Relaxed surfaces of Li5TcO6 (C2/m)

Miller indices refer to the conventional cell with roughly a = 5.0 Å, b = 8.6 Å, c = 5.0 Å, beta = 109.9°. A slab's termination, or an adsorbate's site, needn't be the most stable one. Unless it was free, the lattice is the bulk crystal's, which may come from another functional.

A (11-1) slab (15 Li, 18 O and 3 Tc atoms), relaxed in r2SCAN+rVV10:
36
Lattice="4.9751 0 0 1.6522 5.4657 0 0 0 25.1671" pbc="T T F"
O 1.735 2.426 7.275
Li 3.33 3.346 7.813
Li 2.704 0.76 7.905
O 4.971 4.323 8.243
O 4.28 1.756 8.319
Tc 5.785 2.729 8.778
Li 4.913 0.023 9.163
O 2.342 3.7 9.441
O 1.587 1.077 9.451
Li 4.034 4.707 10.117
Li 3.289 2.021 10.175
O 5.076 2.949 10.535
O 4.055 0.262 10.888
Li 0.838 1.263 11.332
Li 1.685 3.906 11.367
O 2.544 2.11 12.033
O 3.429 5.019 12.018
Tc 3.307 0.479 12.584
Li 4.133 3.212 12.584
O 4.837 1.405 13.149
O 5.722 4.314 13.134
Li 1.606 2.517 13.8
Li 2.453 5.161 13.835
O 2.559 0.696 14.279
O 3.19 3.475 14.632
Li 4.233 1.717 15.05
Li 4.978 4.403 14.992
O 0.95 2.724 15.726
O 1.704 5.347 15.716
Li 1.701 0.935 16.004
Tc 2.481 3.695 16.389
O 3.987 4.668 16.848
O 3.295 2.101 16.924
Li 3.91 0.198 17.262
Li 4.937 3.078 17.354
O 1.557 3.998 17.892

A (010) slab (15 Li, 18 O and 3 Tc atoms), relaxed in r2SCAN+rVV10:
36
Lattice="4.9539 0 0 1.691 4.6858 0 0 0 26.0895" pbc="T T F"
O 1.714 1.092 7.432
O 4.93 3.594 7.432
Li 0 0 7.482
Li 3.322 2.343 7.47
Tc 2.477 0 8.695
O 4.024 1.095 8.712
O 2.621 3.591 8.712
Li 0.845 2.343 8.758
O 1.714 1.071 10.063
O 4.931 3.614 10.063
Li 3.322 2.343 10.185
Li 0 0 10.283
Li 0.845 2.343 11.523
Li 2.477 0 11.591
O 4.096 1.258 11.715
O 2.548 3.428 11.715
Li 0 0 13.045
O 1.803 1.266 13.045
Tc 3.322 2.343 13.045
O 4.842 3.42 13.045
O 4.096 1.258 14.375
O 2.548 3.428 14.375
Li 2.477 0 14.499
Li 0.845 2.343 14.567
Li 0 0 15.806
Li 3.322 2.343 15.904
O 1.714 1.071 16.027
O 4.931 3.614 16.027
Li 0.845 2.343 17.332
Tc 2.477 0 17.395
O 4.024 1.095 17.377
O 2.621 3.591 17.377
Li 0 0 18.607
Li 3.322 2.343 18.62
O 1.714 1.092 18.658
O 4.93 3.594 18.658

A (13-1) slab (25 Li, 30 O and 5 Tc atoms), relaxed in r2SCAN+rVV10:
60
Lattice="5.71 0 0 1.3914 7.4655 0 0 0 26.0026" pbc="T T F"
O 2.923 1.626 7.317
O 5.609 1.615 7.309
O 5.646 6.646 7.313
Tc 4.265 0.776 8.068
Li 1.415 0.941 8.5
Li 2.872 3.143 8.533
Li 5.67 3.117 8.542
Li 1.295 5.872 8.52
Li 4.346 5.795 8.651
O 2.918 0.028 9.384
O 5.615 0.048 9.385
O 4.267 2.335 9.431
O 2.714 4.874 9.438
O 5.769 4.815 9.523
O 1.424 2.588 9.618
Li 2.826 6.752 10.523
Li 2.916 1.566 10.588
Li 4.263 4.036 10.581
Li 5.664 6.734 10.601
Li 5.609 1.534 10.652
Tc 1.41 4.122 10.696
O 2.759 3.413 11.737
O 1.413 5.679 11.666
O 5.8 3.383 11.752
O 1.525 0.77 11.922
O 4.199 0.782 11.945
O 4.26 5.946 11.915
Li 4.238 2.494 12.946
Li 0 0 13.001
Tc 2.855 0 13.001
Li 1.434 2.439 13.009
Li 5.667 5.026 12.994
Li 2.864 4.971 13.057
O 2.842 1.52 14.088
O 2.903 6.683 14.057
O 5.576 6.696 14.08
O 5.688 1.787 14.337
O 1.301 4.083 14.251
O 4.342 4.053 14.265
Tc 5.692 3.343 15.307
Li 1.437 0.731 15.402
Li 2.838 3.43 15.422
Li 1.493 5.931 15.351
Li 4.185 5.899 15.414
Li 4.276 0.714 15.479
O 5.677 4.878 16.384
O 1.332 2.651 16.48
O 4.387 2.592 16.564
O 2.834 5.131 16.572
O 1.486 7.418 16.617
O 4.184 7.437 16.618
Li 2.755 1.671 17.351
Li 5.807 1.594 17.482
Li 1.432 4.349 17.46
Li 4.229 4.323 17.47
Li 5.686 6.525 17.503
Tc 2.837 6.689 17.935
O 1.455 0.82 18.689
O 4.178 5.84 18.686
O 1.492 5.851 18.694

A (11-1) slab (25 Li, 30 O and 5 Tc atoms), relaxed in r2SCAN+rVV10 with the first 22 atoms held:
60
Lattice="4.9751 0 0 1.6522 5.4657 0 0 0 32.52" pbc="T T F"
O 5.728 4.321 13.141
O 4.838 1.408 13.16
Li 1.572 2.482 13.774
Li 2.468 5.194 13.808
O 2.542 0.698 14.271
O 3.231 3.472 14.573
Li 4.956 4.442 15.035
Li 4.2 1.688 15.07
O 0.934 2.762 15.684
O 1.697 5.315 15.702
Li 1.639 0.958 16.26
Tc 2.465 3.691 16.26
O 3.234 2.067 16.818
O 3.996 4.62 16.836
Li 4.053 0.228 17.45
Li 4.949 2.94 17.485
O 1.7 3.91 17.947
O 0.737 1.218 18.249
Li 2.462 2.188 18.712
Li 3.358 4.9 18.746
O 3.415 0.508 19.36
O 4.178 3.061 19.379
O 1.737 2.427 7.277
Li 3.333 3.347 7.815
Li 2.707 0.761 7.907
O 4.974 4.323 8.245
O 4.283 1.757 8.321
Tc 5.788 2.73 8.78
Li 4.915 0.025 9.166
O 2.344 3.701 9.441
O 1.59 1.077 9.452
Li 4.037 4.707 10.117
Li 3.291 2.022 10.177
O 5.079 2.95 10.537
O 4.056 0.264 10.891
Li 0.839 1.263 11.33
Li 1.687 3.908 11.367
O 2.546 2.11 12.032
O 3.431 5.016 12.013
Tc 3.306 0.478 12.59
Li 4.135 3.211 12.588
Tc 4.948 1.439 19.93
Li 5.77 4.171 19.932
O 1.5 2.366 20.507
O 2.385 5.271 20.488
Li 2.439 0.653 21.19
Li 3.244 3.474 21.153
O 4.197 1.652 21.629
O 4.827 4.432 21.983
Li 1.639 5.36 22.343
Li 0.894 2.675 22.403
O 1.689 0.839 23.068
O 2.587 3.681 23.079
Li 3.339 1.892 23.354
Tc 4.117 4.652 23.74
O 3.971 0.159 24.199
O 4.932 3.059 24.275
Li 0.571 1.155 24.613
Li 1.598 4.035 24.705
O 3.193 4.955 25.243
